Relaxed crystal structures

K2CoH7 (Imm2), relaxed in r2SCAN:
{"group": "Imm2", "cell": {"a": 8.567, "b": 5.579, "c": 5.481}, "sites": [["Co", "2a", 0, 0, 0], ["K", "4c", 0.2557, 0, 0.4974], ["H", "4c", 0.1793, 0, -0.0041], ["H", "2a", 0, 0, 0.2631], ["H", "4d", 0, 0.2329, 0.1289], ["H", "4d", 0, 0.1739, 0.791]]}

K2CoH7 (Cmcm), no spin, relaxed in r2SCAN:
{"group": "Cmcm", "cell": {"a": 5.48, "b": 11.065, "c": 8.211}, "sites": [["K", "4a", 0, 0, 0], ["K", "4c", 0, 0.6834, 0.25], ["Co", "4c", 0, 0.3642, 0.25], ["H", "8g", 0.2757, 0.376, 0.25], ["H", "4c", 0, 0.2292, 0.25], ["H", "8f", 0, 0.318, 0.4189], ["H", "8f", 0, 0.4662, 0.3651]]}

K2FeH7 (Imm2), relaxed in r2SCAN:
{"group": "Imm2", "cell": {"a": 8.514, "b": 5.667, "c": 5.534}, "sites": [["Fe", "2a", 0, 0, 0], ["K", "4c", 0.2583, 0, 0.498], ["H", "4c", 0.1867, 0, -0.0048], ["H", "2a", 0, 0, 0.2653], ["H", "4d", 0, 0.2226, 0.1596], ["H", "4d", 0, 0.1729, 0.7831]]}

K2FeH7 (Imm2), no spin, relaxed in r2SCAN:
{"group": "Imm2", "cell": {"a": 8.577, "b": 5.659, "c": 5.593}, "sites": [["Fe", "2a", 0, 0, 0], ["K", "4c", 0.2535, 0, 0.4977], ["H", "4c", 0.1847, 0, -0.0006], ["H", "2a", 0, 0, 0.2647], ["H", "4d", 0, 0.2407, 0.1188], ["H", "4d", 0, 0.1711, 0.7861]]}

K3Co2H9 (R3m), no spin, relaxed in r2SCAN:
{"group": "R3m", "cell": {"a": 5.502, "c": 20.32}, "sites": [["K", "3a", 0, 0, 0.3333], ["K", "3a", 0, 0, 0.5533], ["K", "3a", 0, 0, 0.7802], ["Co", "3a", 0, 0, 0.0585], ["Co", "3a", 0, 0, 0.9495], ["H", "9b", 0.8674, 0.1326, 0.0038], ["H", "9b", 0.1227, 0.8773, 0.1048], ["H", "9b", 0.1223, 0.8777, 0.9036]]}

K2CoH7 (Pmmn), no spin, relaxed in r2SCAN:
{"group": "Pmmn", "origin": 1, "cell": {"a": 8.498, "b": 5.58, "c": 5.485}, "sites": [["Co", "2a", 0, 0, 0.2636], ["K", "4f", 0.2577, 0, 0.7702], ["H", "4f", 0.1807, 0, 0.2614], ["H", "2a", 0, 0, 0.5262], ["H", "4e", 0, 0.23, 0.3985], ["H", "4e", 0, 0.1758, 0.0554]]}

K2CoH7 (P63mc), relaxed in r2SCAN:
{"group": "P6_3mc", "cell": {"a": 5.516, "c": 9.001}, "sites": [["K", "2a", 0, 0, 0], ["K", "2b", "1/3", "2/3", 0.2247], ["Co", "2b", "1/3", "2/3", 0.837], ["H", "2b", "1/3", "2/3", 0.6769], ["H", "6c", 0.1897, 0.3794, 0.768], ["H", "6c", 0.4592, 0.9184, 0.9388]]}

K2CoH7 (P63mc), relaxed in PBEsol:
{"group": "P6_3mc", "cell": {"a": 5.486, "c": 8.921}, "sites": [["K", "2a", 0, 0, 0], ["K", "2b", "1/3", "2/3", 0.2241], ["Co", "2b", "1/3", "2/3", 0.8349], ["H", "2b", "1/3", "2/3", 0.6717], ["H", "6c", 0.1874, 0.3748, 0.7681], ["H", "6c", 0.4593, 0.9186, 0.9386]]}

K2CoH6 (I4/mmm), relaxed in r2SCAN:
{"group": "I4/mmm", "cell": {"a": 5.674, "c": 7.911}, "sites": [["Co", "2a", 0, 0, 0], ["K", "4d", 0, 0.5, 0.25], ["H", "8h", 0.1917, 0.1917, 0], ["H", "4e", 0, 0, 0.1953]]}
